Relaxed structures: C2/m As2Te3(100) on Pm-3m SrTiO3(100)

2 cells of As2Te3(100) on 5 of SrTiO3(100), with [010] along [010]; the film is strained by −2.7% and −3.0% in the plane and +2.5% along its normal. The learned potential PET-MAD placed the film on the substrate, for up to three pairs of terminations. DFT then relaxed up to 6 Å on each side of the interface, with the rest of the substrate held and the rest of the film rigid, and the same atoms of each slab alone.

The interface (32 As, 75 O, 25 Sr, 48 Te and 25 Ti atoms), relaxed in r2SCAN+rVV10:
205
Lattice="3.902 0 0 0 19.5099 0 0 0 64" pbc="T T F"
O 1.989 0.035 7.401
O 0.046 1.98 7.407
O 1.989 3.937 7.401
O 0.046 5.881 7.407
O 1.989 7.839 7.401
O 0.046 9.783 7.407
O 1.989 11.741 7.401
O 0.046 13.685 7.407
O 1.989 15.643 7.401
O 0.046 17.587 7.407
Ti 1.89 1.905 7.495
Ti 1.89 5.806 7.495
Ti 1.89 9.708 7.495
Ti 1.89 13.61 7.495
Ti 1.89 17.512 7.495
Sr 3.867 3.886 9.235
Sr 3.867 7.787 9.235
Sr 3.867 11.69 9.235
Sr 3.867 15.591 9.235
Sr 3.867 19.494 9.235
O 1.97 1.957 9.335
O 1.97 5.859 9.335
O 1.97 9.761 9.335
O 1.97 13.663 9.335
O 1.97 17.565 9.335
O 1.979 0 11.286
Ti 1.908 1.948 11.303
O 0.022 1.952 11.285
O 1.979 3.902 11.286
Ti 1.908 5.85 11.303
O 0.022 5.854 11.285
O 1.979 7.804 11.286
O 0.022 9.756 11.285
Ti 1.908 9.752 11.303
O 1.979 11.707 11.286
O 0.022 13.658 11.285
Ti 1.908 13.654 11.303
O 1.979 15.608 11.286
O 0.022 17.56 11.285
Ti 1.908 17.556 11.303
Sr 0 0 13.225
O 1.951 1.951 13.225
Sr 0 3.902 13.225
O 1.951 5.853 13.225
Sr 0 7.804 13.225
O 1.951 9.755 13.225
Sr 0 11.706 13.225
O 1.951 13.657 13.225
Sr 0 15.608 13.225
O 1.951 17.559 13.225
O 1.951 0 15.176
O 0 1.951 15.176
Ti 1.951 1.951 15.176
O 1.951 3.902 15.176
O 0 5.853 15.176
Ti 1.951 5.853 15.176
O 1.951 7.804 15.176
O 0 9.755 15.176
Ti 1.951 9.755 15.176
O 1.951 11.706 15.176
O 0 13.657 15.176
Ti 1.951 13.657 15.176
O 1.951 15.608 15.176
O 0 17.559 15.176
Ti 1.951 17.559 15.176
Sr 0 0 17.127
O 1.951 1.951 17.127
Sr 0 3.902 17.127
O 1.951 5.853 17.127
Sr 0 7.804 17.127
O 1.951 9.755 17.127
Sr 0 11.706 17.127
O 1.951 13.657 17.127
Sr 0 15.608 17.127
O 1.951 17.559 17.127
O 1.951 0 19.078
O 0 1.951 19.078
Ti 1.951 1.951 19.078
O 1.951 3.902 19.078
O 0 5.853 19.078
Ti 1.951 5.853 19.078
O 1.951 7.804 19.078
O 0 9.755 19.078
Ti 1.951 9.755 19.078
O 1.951 11.706 19.078
O 0 13.657 19.078
Ti 1.951 13.657 19.078
O 1.951 15.608 19.078
O 0 17.559 19.078
Ti 1.951 17.559 19.078
Sr 3.899 0.003 20.984
O 1.951 1.944 21.014
Sr 3.895 3.902 20.982
O 1.95 5.853 21.01
Sr 3.897 7.807 20.973
O 1.956 9.756 21.009
Sr 3.898 11.713 20.981
O 1.952 13.662 21.011
Sr 3.9 15.6 20.987
O 1.967 17.561 21.022
O 1.951 0 22.994
Ti 1.937 1.965 23.026
O 3.899 1.961 22.974
O 1.945 3.904 22.965
Ti 1.93 5.848 23.016
O 3.896 5.847 22.965
O 1.941 7.806 22.968
O 0.002 9.76 22.964
Ti 1.935 9.768 23.014
O 1.95 11.711 22.959
O 0.001 13.657 22.982
Ti 1.944 13.656 23.032
O 1.955 15.606 22.974
O 0.018 17.561 22.987
Ti 1.942 17.554 23.022
Sr 3.874 0.04 24.712
Sr 3.859 7.798 24.672
Sr 3.891 11.7 24.745
Sr 3.884 3.917 24.76
Sr 3.889 15.594 24.754
O 1.955 1.971 24.922
O 1.953 5.843 24.913
O 1.978 9.793 24.909
O 1.955 13.647 24.927
O 2.02 17.514 24.936
Te 0.9 18.023 27.657
Te 0.95 8.222 27.84
As 2.872 19.426 28.915
As 2.909 9.701 28.987
Te 2.859 4.966 29.088
Te 2.837 14.687 29.052
As 0.905 6.632 30.231
As 0.876 16.398 30.163
Te 0.891 1.991 30.575
Te 0.902 11.721 30.564
Te 2.836 18.214 31.248
Te 2.863 8.463 31.317
As 2.865 3.825 31.622
As 2.856 13.577 31.581
Te 0.896 15.274 32.658
Te 0.896 5.486 32.76
As 0.897 0.811 32.926
As 0.896 10.554 32.933
Te 2.845 2.269 34.114
Te 2.845 12.024 34.114
Te 2.842 7.86 35.133
Te 2.842 17.615 35.133
As 0.891 9.247 36.377
As 0.891 19.002 36.377
Te 0.889 4.511 36.564
Te 0.889 14.266 36.564
As 2.843 6.193 37.655
As 2.843 15.948 37.655
Te 2.841 1.505 37.999
Te 2.841 11.26 37.999
Te 0.892 8.034 38.73
Te 0.892 17.789 38.73
As 0.893 3.354 39.065
As 0.893 13.109 39.065
Te 2.845 5.037 40.157
Te 2.845 14.792 40.157
As 2.845 0.302 40.349
As 2.845 10.057 40.349
Te 0.894 1.693 41.595
Te 0.894 11.448 41.595
Te 0.891 7.284 42.614
Te 0.891 17.039 42.614
As 2.842 8.671 43.859
As 2.842 18.426 43.859
Te 2.841 3.935 44.046
Te 2.841 13.69 44.046
As 0.892 5.616 45.137
As 0.892 15.371 45.137
Te 0.89 0.929 45.481
Te 0.89 10.684 45.481
Te 2.843 7.458 46.212
Te 2.843 17.213 46.212
As 2.844 2.778 46.547
As 2.844 12.533 46.547
Te 0.894 4.461 47.638
Te 0.894 14.216 47.638
As 0.894 9.481 47.831
As 0.894 19.236 47.831
Te 2.845 1.117 49.077
Te 2.845 10.871 49.077
Te 2.842 6.708 50.096
Te 2.842 16.463 50.096
As 0.891 8.095 51.34
As 0.891 17.85 51.34
Te 0.883 3.346 51.555
Te 0.883 13.101 51.555
As 2.837 5.058 52.648
As 2.837 14.813 52.648
Te 2.837 0.397 53.08
Te 2.837 10.152 53.08
Te 0.887 6.897 53.68
Te 0.887 16.652 53.68
As 0.882 2.275 54.08
As 0.882 12.03 54.08
Te 2.835 3.994 55.17
Te 2.835 13.749 55.17
As 2.845 9.01 55.45
As 2.845 18.765 55.45
Te 0.89 0.687 56.649
Te 0.89 10.442 56.649

The strained slab of C2/m As2Te3(100) alone (32 As and 48 Te atoms), relaxed in r2SCAN+rVV10:
80
Lattice="3.902 0 0 0 19.5099 0 0 0 43.2" pbc="T T F"
Te 0.908 8.2 7.112
Te 0.906 17.954 7.114
As 2.859 9.633 8.294
As 2.857 19.387 8.294
Te 2.859 4.915 8.565
Te 2.859 14.67 8.566
As 0.908 6.625 9.645
As 0.907 16.378 9.647
Te 0.909 1.977 10.052
Te 0.91 11.731 10.054
Te 2.86 8.483 10.663
Te 2.859 18.238 10.662
As 2.86 3.817 11.072
As 2.86 13.572 11.072
Te 0.909 5.535 12.152
Te 0.909 15.29 12.153
As 0.911 0.798 12.403
As 0.911 10.551 12.405
Te 2.863 2.242 13.605
Te 2.863 11.997 13.605
Te 2.859 7.833 14.624
Te 2.859 17.588 14.624
As 0.908 9.22 15.869
As 0.908 18.975 15.869
Te 0.907 4.484 16.056
Te 0.907 14.239 16.056
As 2.86 6.166 17.147
As 2.86 15.921 17.147
Te 2.858 1.478 17.491
Te 2.858 11.233 17.491
Te 0.91 8.007 18.221
Te 0.91 17.762 18.221
As 0.91 3.327 18.556
As 0.91 13.082 18.556
Te 2.862 5.01 19.648
Te 2.862 14.765 19.648
As 2.863 0.275 19.841
As 2.863 10.03 19.841
Te 0.912 1.666 21.087
Te 0.912 11.42 21.087
Te 0.908 7.257 22.106
Te 0.908 17.012 22.106
As 2.86 8.644 23.35
As 2.86 18.399 23.35
Te 2.858 3.908 23.538
Te 2.858 13.663 23.538
As 0.909 5.589 24.628
As 0.909 15.344 24.628
Te 0.907 0.902 24.972
Te 0.907 10.657 24.972
Te 2.861 7.431 25.703
Te 2.861 17.186 25.703
As 2.861 2.751 26.038
As 2.861 12.505 26.038
Te 0.911 4.434 27.13
Te 0.911 14.189 27.13
As 0.912 9.454 27.322
As 0.912 19.209 27.322
Te 2.863 1.089 28.568
Te 2.863 10.844 28.568
Te 2.859 6.681 29.588
Te 2.859 16.436 29.588
As 0.908 8.068 30.832
As 0.908 17.823 30.832
Te 0.901 3.319 31.047
Te 0.901 13.074 31.047
As 2.854 5.031 32.14
As 2.854 14.786 32.14
Te 2.855 0.37 32.572
Te 2.855 10.125 32.572
Te 0.905 6.87 33.172
Te 0.905 16.625 33.172
As 0.9 2.248 33.572
As 0.9 12.003 33.572
Te 2.853 3.967 34.662
Te 2.853 13.722 34.662
As 2.862 8.983 34.942
As 2.862 18.738 34.942
Te 0.908 0.66 36.14
Te 0.908 10.415 36.14
